Relaxed crystal structures

Ni2Zr(CN2)N2 (R-3m), relaxed in r2SCAN+rVV10:
{"group": "R-3m", "cell": {"a": 3.266, "c": 30.547}, "sites": [["Ni", "6c", 0, 0, 0.2383], ["Zr", "3a", 0, 0, 0], ["C", "3b", 0, 0, 0.5], ["N", "6c", 0, 0, 0.2973], ["N", "6c", 0, 0, 0.4596]]}

Zr2(CN2)N2 (Immm), no spin, relaxed in r2SCAN+rVV10:
{"group": "Immm", "cell": {"a": 3.404, "b": 4.162, "c": 14.871}, "sites": [["C", "2a", 0, 0, 0], ["N", "4i", 0, 0, 0.0822], ["Zr", "4j", 0.5, 0, 0.1891], ["N", "4i", 0, 0, 0.2757]]}

Ni2Zr(CN2)N2 (Pmm2), relaxed in r2SCAN+rVV10:
{"group": "Pmm2", "cell": {"a": 3.545, "b": 3.949, "c": 84.351}, "sites": [["C", "1a", 0, 0, 0], ["N", "1a", 0, 0, 0.0141], ["Zr", "1c", 0.5, 0, 0.0327], ["N", "1d", 0.5, 0.5, 0.0404], ["N", "1a", 0, 0, 0.0475], ["Zr", "1b", 0, 0.5, 0.0552], ["N", "1d", 0.5, 0.5, 0.0738], ["C", "1d", 0.5, 0.5, 0.0883], ["N", "1d", 0.5, 0.5, 0.1028], ["Zr", "1b", 0, 0.5, 0.1214], ["N", "1a", 0, 0, 0.1292], ["N", "1d", 0.5, 0.5, 0.1362], ["Zr", "1c", 0.5, 0, 0.144], ["N", "1a", 0, 0, 0.1625], ["C", "1a", 0, 0, 0.177], ["N", "1a", 0, 0, 0.1915], ["Zr", "1c", 0.5, 0, 0.2102], ["N", "1d", 0.5, 0.5, 0.2179], ["N", "1a", 0, 0, 0.2249], ["Zr", "1b", 0, 0.5, 0.2327], ["N", "1d", 0.5, 0.5, 0.2513], ["C", "1d", 0.5, 0.5, 0.2658], ["N", "1d", 0.5, 0.5, 0.2803], ["Zr", "1b", 0, 0.5, 0.2989], ["N", "1a", 0, 0, 0.3067], ["N", "1d", 0.5, 0.5, 0.3137], ["Zr", "1c", 0.5, 0, 0.3215], ["N", "1a", 0, 0, 0.34], ["C", "1a", 0, 0, 0.3545], ["N", "1a", 0, 0, 0.369], ["Zr", "1c", 0.5, 0, 0.3877], ["N", "1d", 0.5, 0.5, 0.3954], ["N", "1a", 0, 0, 0.4024], ["Zr", "1b", 0, 0.5, 0.4102], ["N", "1d", 0.5, 0.5, 0.4288], ["C", "1d", 0.5, 0.5, 0.4433], ["N", "1d", 0.5, 0.5, 0.4579], ["Ni", "1c", 0.5, 0, 0.4717], ["Ni", "1b", 0, 0.5, 0.4712], ["Ni", "1a", 0, 0, 0.4921], ["Ni", "1d", 0.5, 0.5, 0.4923], ["C", "1c", 0.5, 0, 0.494], ["Ni", "1c", 0.5, 0, 0.5151], ["Ni", "1b", 0, 0.5, 0.5125], ["C", "1b", 0, 0.5, 0.5335], ["Ni", "1d", 0.5, 0.5, 0.5358], ["Ni", "1a", 0, 0, 0.5352], ["Ni", "1b", 0, 0.5, 0.5554], ["Ni", "1c", 0.5, 0, 0.5553], ["C", "1c", 0.5, 0, 0.5771], ["Ni", "1a", 0, 0, 0.5751], ["Ni", "1d", 0.5, 0.5, 0.5755], ["Ni", "1c", 0.5, 0, 0.5982], ["Ni", "1b", 0, 0.5, 0.5956], ["C", "1b", 0, 0.5, 0.6167], ["Ni", "1d", 0.5, 0.5, 0.6185], ["Ni", "1a", 0, 0, 0.6179], ["Ni", "1b", 0, 0.5, 0.6387], ["Ni", "1c", 0.5, 0, 0.6378], ["Ni", "1a", 0, 0, 0.6576], ["Ni", "1d", 0.5, 0.5, 0.6616], ["N", "1c", 0.5, 0, 0.6593], ["N", "1d", 0.5, 0.5, 0.684], ["N", "1d", 0.5, 0.5, 0.6971], ["N", "1a", 0, 0, 0.7175], ["N", "1a", 0, 0, 0.7304], ["N", "1d", 0.5, 0.5, 0.7526], ["N", "1d", 0.5, 0.5, 0.7656], ["N", "1a", 0, 0, 0.788], ["N", "1a", 0, 0, 0.801], ["N", "1d", 0.5, 0.5, 0.8235], ["N", "1d", 0.5, 0.5, 0.8365], ["N", "1a", 0, 0, 0.8591], ["N", "1a", 0, 0, 0.872], ["N", "1d", 0.5, 0.5, 0.8946], ["N", "1d", 0.5, 0.5, 0.9076], ["N", "1a", 0, 0, 0.9301], ["N", "1a", 0, 0, 0.943], ["N", "1d", 0.5, 0.5, 0.9652], ["N", "1d", 0.5, 0.5, 0.9781]]}

Ni2Zr(CN2)N2 (Pmm2), relaxed in r2SCAN+rVV10:
{"group": "Pmm2", "cell": {"a": 3.515, "b": 3.914, "c": 89.017}, "sites": [["C", "1a", 0, 0, 0], ["N", "1a", 0, 0, 0.0134], ["Zr", "1c", 0.5, 0, 0.0309], ["N", "1d", 0.5, 0.5, 0.0385], ["N", "1a", 0, 0, 0.0452], ["Zr", "1b", 0, 0.5, 0.0527], ["N", "1d", 0.5, 0.5, 0.0704], ["C", "1d", 0.5, 0.5, 0.0841], ["N", "1d", 0.5, 0.5, 0.0979], ["Zr", "1b", 0, 0.5, 0.1155], ["N", "1a", 0, 0, 0.1231], ["N", "1d", 0.5, 0.5, 0.1297], ["Zr", "1c", 0.5, 0, 0.1372], ["N", "1a", 0, 0, 0.1549], ["C", "1a", 0, 0, 0.1687], ["N", "1a", 0, 0, 0.1824], ["Zr", "1c", 0.5, 0, 0.2001], ["N", "1d", 0.5, 0.5, 0.2077], ["N", "1a", 0, 0, 0.2142], ["Zr", "1b", 0, 0.5, 0.2218], ["N", "1d", 0.5, 0.5, 0.2395], ["C", "1d", 0.5, 0.5, 0.2532], ["N", "1d", 0.5, 0.5, 0.267], ["Zr", "1b", 0, 0.5, 0.2847], ["N", "1a", 0, 0, 0.2922], ["N", "1d", 0.5, 0.5, 0.2988], ["Zr", "1c", 0.5, 0, 0.3064], ["N", "1a", 0, 0, 0.324], ["C", "1a", 0, 0, 0.3377], ["N", "1a", 0, 0, 0.3515], ["Zr", "1c", 0.5, 0, 0.3693], ["N", "1d", 0.5, 0.5, 0.3767], ["N", "1a", 0, 0, 0.3833], ["Zr", "1b", 0, 0.5, 0.3913], ["N", "1d", 0.5, 0.5, 0.4081], ["C", "1d", 0.5, 0.5, 0.4222], ["N", "1d", 0.5, 0.5, 0.4355], ["Ni", "1d", 0.5, 0.5, 0.4558], ["Ni", "1a", 0, 0, 0.4603], ["C", "1c", 0.5, 0, 0.4592], ["Ni", "1c", 0.5, 0, 0.4796], ["Ni", "1b", 0, 0.5, 0.4774], ["C", "1b", 0, 0.5, 0.4972], ["Ni", "1d", 0.5, 0.5, 0.5001], ["Ni", "1a", 0, 0, 0.499], ["Ni", "1b", 0, 0.5, 0.5188], ["Ni", "1c", 0.5, 0, 0.5191], ["Ni", "1a", 0, 0, 0.5368], ["Ni", "1d", 0.5, 0.5, 0.5366], ["Ni", "1b", 0, 0.5, 0.5546], ["Ni", "1c", 0.5, 0, 0.5546], ["Ni", "1a", 0, 0, 0.5726], ["Ni", "1d", 0.5, 0.5, 0.5727], ["Ni", "1b", 0, 0.5, 0.5908], ["Ni", "1c", 0.5, 0, 0.5905], ["Ni", "1a", 0, 0, 0.6083], ["Ni", "1d", 0.5, 0.5, 0.6081], ["Ni", "1b", 0, 0.5, 0.6272], ["Ni", "1c", 0.5, 0, 0.6297], ["C", "1d", 0.5, 0.5, 0.6289], ["C", "1c", 0.5, 0, 0.6501], ["N", "1c", 0.5, 0, 0.6632], ["N", "1b", 0, 0.5, 0.6816], ["N", "1b", 0, 0.5, 0.6938], ["N", "1c", 0.5, 0, 0.7153], ["N", "1c", 0.5, 0, 0.7275], ["N", "1b", 0, 0.5, 0.7494], ["N", "1b", 0, 0.5, 0.7617], ["N", "1c", 0.5, 0, 0.7836], ["N", "1c", 0.5, 0, 0.7959], ["N", "1b", 0, 0.5, 0.8179], ["N", "1b", 0, 0.5, 0.8301], ["N", "1c", 0.5, 0, 0.852], ["N", "1c", 0.5, 0, 0.8643], ["N", "1b", 0, 0.5, 0.8862], ["N", "1b", 0, 0.5, 0.8985], ["N", "1c", 0.5, 0, 0.9203], ["N", "1c", 0.5, 0, 0.9326], ["N", "1b", 0, 0.5, 0.9546], ["N", "1b", 0, 0.5, 0.9668]]}

Ni2Zr(CN2)N2 (P21/c), relaxed in r2SCAN+rVV10:
{"group": "P2_1/c", "cell": {"a": 17.829, "b": 3.563, "c": 5.841, "beta": 99.35}, "sites": [["Ni", "4e", 0.0435, 0.2405, 0.2717], ["Ni", "4e", 0.133, 0.7489, 0.0662], ["Zr", "4e", 0.4222, 0.002, 0.6279], ["C", "4e", 0.2708, 0.5958, 0.3839], ["N", "4e", 0.0668, 0.7399, 0.2833], ["N", "4e", 0.2055, 0.7118, 0.3521], ["N", "4e", 0.3374, 0.0044, 0.9171], ["N", "4e", 0.4514, 0.5021, 0.8024]]}
